Relaxed crystal structures

LiBaLuS3 (C2/m), relaxed in r2SCAN:
{"group": "C2/m", "cell": {"a": 16.98, "b": 4.001, "c": 8.538, "beta": 103.58}, "sites": [["Li", "4i", 0.0074, 0, 0.6989], ["Ba", "4i", 0.3624, 0, 0.934], ["Lu", "4i", 0.3362, 0, 0.4221], ["S", "2a", 0, 0, 0], ["S", "2d", 0, 0.5, 0.5], ["S", "4i", 0.1691, 0, 0.7898], ["S", "4i", 0.1712, 0, 0.3685]]}

LiLuS2 (R-3m), relaxed in r2SCAN:
{"group": "R-3m", "cell": {"a": 3.818, "c": 18.439}, "sites": [["Li", "3a", 0, 0, 0], ["Lu", "3b", 0, 0, 0.5], ["S", "6c", 0, 0, 0.2486]]}

Li2LuON (P3m1), relaxed in r2SCAN:
{"group": "P3m1", "cell": {"a": 3.342, "c": 5.416}, "sites": [["Lu", "1a", 0, 0, 0], ["N", "1b", "1/3", "2/3", 0.211], ["O", "1c", "2/3", "1/3", 0.733], ["Li", "1b", "1/3", "2/3", 0.5943], ["Li", "1c", "2/3", "1/3", 0.3685]]}

LiLuMgN2 (P2/m), relaxed in r2SCAN:
{"group": "P2/m", "cell": {"a": 5.713, "b": 3.41, "c": 5.914, "beta": 90.58}, "sites": [["Lu", "1a", 0, 0, 0], ["Lu", "1f", 0, 0.5, 0.5], ["Mg", "2m", 0.6154, 0, 0.3164], ["Li", "2n", 0.6473, 0.5, 0.845], ["N", "2m", 0.2432, 0, 0.3393], ["N", "2n", 0.2327, 0.5, 0.8329]]}

LiLuZnN2 (P3m1), relaxed in r2SCAN:
{"group": "P3m1", "cell": {"a": 3.393, "c": 5.534}, "sites": [["Lu", "1a", 0, 0, 0], ["N", "1b", "1/3", "2/3", 0.2255], ["N", "1c", "2/3", "1/3", 0.7424], ["Zn", "1b", "1/3", "2/3", 0.5976], ["Li", "1c", "2/3", "1/3", 0.3535]]}

LiLuMgN2 (P3m1), relaxed in r2SCAN:
{"group": "P3m1", "cell": {"a": 3.411, "c": 11.31}, "sites": [["N", "1a", 0, 0, 0], ["Lu", "1c", "2/3", "1/3", 0.1316], ["N", "1b", "1/3", "2/3", 0.242], ["Lu", "1a", 0, 0, 0.3722], ["N", "1c", "2/3", "1/3", 0.4813], ["Li", "1b", "1/3", "2/3", 0.5413], ["Mg", "1c", "2/3", "1/3", 0.6708], ["N", "1b", "1/3", "2/3", 0.7396], ["Li", "1a", 0, 0, 0.7984], ["Mg", "1b", "1/3", "2/3", 0.929]]}

LiLuMgN2 (P3m1), relaxed in r2SCAN:
{"group": "P3m1", "cell": {"a": 3.41, "c": 16.948}, "sites": [["N", "1a", 0, 0, 0], ["Lu", "1c", "2/3", "1/3", 0.0879], ["N", "1b", "1/3", "2/3", 0.1615], ["Lu", "1a", 0, 0, 0.2482], ["N", "1c", "2/3", "1/3", 0.3219], ["Lu", "1b", "1/3", "2/3", 0.4087], ["N", "1a", 0, 0, 0.4815], ["Li", "1c", "2/3", "1/3", 0.5216], ["Mg", "1a", 0, 0, 0.608], ["N", "1c", "2/3", "1/3", 0.6539], ["Li", "1b", "1/3", "2/3", 0.6934], ["Mg", "1c", "2/3", "1/3", 0.7803], ["N", "1b", "1/3", "2/3", 0.8262], ["Li", "1a", 0, 0, 0.8655], ["Mg", "1b", "1/3", "2/3", 0.9527]]}
